Relaxed crystal structures

TiNbRhH2 (P4/nmm), relaxed in r2SCAN:
{"group": "P4/nmm", "origin": 2, "cell": {"a": 2.938, "c": 12.203}, "sites": [["H", "2a", 0.75, 0.25, 0], ["H", "2b", 0.75, 0.25, 0.5], ["Ti", "2c", 0.25, 0.25, 0.101], ["Rh", "2c", 0.25, 0.25, 0.7629], ["Nb", "2c", 0.25, 0.25, 0.3917]]}

Li2RhPdH (P4/nmm), relaxed in r2SCAN:
{"group": "P4/nmm", "origin": 2, "cell": {"a": 4.072, "c": 6.456}, "sites": [["Li", "2a", 0.75, 0.25, 0], ["Li", "2b", 0.75, 0.25, 0.5], ["Rh", "2c", 0.25, 0.25, 0.2754], ["Pd", "2c", 0.25, 0.25, 0.7315], ["H", "2c", 0.25, 0.25, 0.017]]}

CaRuRhP2 (P4/nmm), relaxed in PBE:
{"group": "P4/nmm", "origin": 2, "cell": {"a": 4.065, "c": 9.755}, "sites": [["Ca", "2c", 0.25, 0.25, 0.2509], ["Rh", "2a", 0.75, 0.25, 0], ["P", "2c", 0.25, 0.25, 0.619], ["Ru", "2b", 0.75, 0.25, 0.5], ["P", "2c", 0.25, 0.25, 0.8702]]}

CaRhBeSi2 (P4/nmm), relaxed in PBE:
{"group": "P4/nmm", "origin": 2, "cell": {"a": 4.032, "c": 9.893}, "sites": [["Ca", "2c", 0.25, 0.25, 0.2594], ["Rh", "2a", 0.75, 0.25, 0], ["Si", "2c", 0.25, 0.25, 0.6234], ["Be", "2b", 0.75, 0.25, 0.5], ["Si", "2c", 0.25, 0.25, 0.8722]]}

CaRhBeSi2 (P4/nmm), relaxed in PBE:
{"group": "P4/nmm", "origin": 2, "cell": {"a": 4.05, "c": 9.717}, "sites": [["Ca", "2c", 0.25, 0.25, 0.2592], ["Rh", "2a", 0.75, 0.25, 0], ["Be", "2c", 0.25, 0.25, 0.6264], ["Si", "2b", 0.75, 0.25, 0.5], ["Si", "2c", 0.25, 0.25, 0.8689]]}

CaRhAlSi2 (P4/nmm), relaxed in PBE:
{"group": "P4/nmm", "origin": 2, "cell": {"a": 4.143, "c": 10.453}, "sites": [["Ca", "2c", 0.25, 0.25, 0.2646], ["Al", "2a", 0.75, 0.25, 0], ["Rh", "2c", 0.25, 0.25, 0.6198], ["Si", "2b", 0.75, 0.25, 0.5], ["Si", "2c", 0.25, 0.25, 0.8487]]}

CaRhBeSi2 (P4/nmm), relaxed in PBE:
{"group": "P4/nmm", "origin": 2, "cell": {"a": 3.983, "c": 10.224}, "sites": [["Ca", "2c", 0.25, 0.25, 0.2348], ["Be", "2a", 0.75, 0.25, 0], ["Rh", "2c", 0.25, 0.25, 0.6301], ["Si", "2b", 0.75, 0.25, 0.5], ["Si", "2c", 0.25, 0.25, 0.8727]]}

CaRhAlSi2 (P4/nmm), relaxed in r2SCAN:
{"group": "P4/nmm", "origin": 2, "cell": {"a": 4.1, "c": 10.472}, "sites": [["Ca", "2c", 0.25, 0.25, 0.2356], ["Rh", "2a", 0.75, 0.25, 0], ["Si", "2c", 0.25, 0.25, 0.6437], ["Al", "2b", 0.75, 0.25, 0.5], ["Si", "2c", 0.25, 0.25, 0.8844]]}

ScNbRhH2 (P4/nmm), relaxed in r2SCAN:
{"group": "P4/nmm", "origin": 2, "cell": {"a": 3.042, "c": 12.336}, "sites": [["H", "2a", 0.75, 0.25, 0], ["H", "2b", 0.75, 0.25, 0.5], ["Sc", "2c", 0.25, 0.25, 0.1098], ["Rh", "2c", 0.25, 0.25, 0.7461], ["Nb", "2c", 0.25, 0.25, 0.394]]}
